Relaxed surfaces of MnPd (P4/mmm)

Miller indices refer to the conventional cell with roughly a = 2.9 Å, c = 3.6 Å. A slab's termination, or an adsorbate's site, needn't be the most stable one. Unless it was free, the lattice is the bulk crystal's, which may come from another functional.

A (101) slab with CO added as an adsorbate (CMn8OPd8, net moment 0.5 μB), relaxed in RPBE with the first 8 atoms held:
18
Lattice="5.49 0 0 2.5217 4.8767 0 0 0 21.0744" pbc="T T F"
Mn 3.964 2.413 5.899
Pd 6.683 2.397 5.915
Pd 5.199 4.835 5.915
Mn 7.97 4.851 5.899
Mn 1.479 0.9 8.115
Mn 5.485 3.338 8.115
Pd 4.221 0.898 8.169
Pd 2.737 3.337 8.169
Pd 5.723 1.81 10.41
Pd 4.245 4.252 10.399
Mn 2.978 1.81 10.455
Mn 6.991 4.263 10.478
Pd 1.79 2.776 12.649
Mn 0.546 0.324 12.696
Pd 3.264 0.341 12.719
Mn 4.52 2.746 12.658
C 1.619 0.514 14.36
O 1.897 0.573 15.495
